Relaxed crystal structures

NaBaB12 (Fm-3m), relaxed in r2SCAN:
{"group": "Fm-3m", "cell": {"a": 8.421}, "sites": [["Na", "4a", 0, 0, 0], ["Ba", "4b", 0.5, 0.5, 0.5], ["B", "48g", 0.1005, 0.25, 0.25]]}

NaSrB12 (Fm-3m), relaxed in r2SCAN:
{"group": "Fm-3m", "cell": {"a": 8.333}, "sites": [["Na", "4a", 0, 0, 0], ["Sr", "4b", 0.5, 0.5, 0.5], ["B", "48g", 0.1, 0.25, 0.25]]}

LiYB12 (Fm-3m), relaxed in r2SCAN:
{"group": "Fm-3m", "cell": {"a": 8.215}, "sites": [["Li", "4a", 0, 0, 0], ["Y", "4b", 0.5, 0.5, 0.5], ["B", "48g", 0.1004, 0.25, 0.25]]}

CaNdB12 (Fm-3m), relaxed in r2SCAN:
{"group": "Fm-3m", "cell": {"a": 8.255}, "sites": [["Ca", "4a", 0, 0, 0], ["Nd", "4b", 0.5, 0.5, 0.5], ["B", "48g", 0.1002, 0.25, 0.25]]}

KSmB12 (Fm-3m), relaxed in r2SCAN:
{"group": "Fm-3m", "cell": {"a": 8.316}, "sites": [["K", "4a", 0, 0, 0], ["Sm", "4b", 0.5, 0.5, 0.5], ["B", "48g", 0.1011, 0.25, 0.25]]}

KSmB12 (Fm-3m), relaxed in PBEsol:
{"group": "Fm-3m", "cell": {"a": 8.287}, "sites": [["K", "4a", 0, 0, 0], ["Sm", "4b", 0.5, 0.5, 0.5], ["B", "48g", 0.1009, 0.25, 0.25]]}
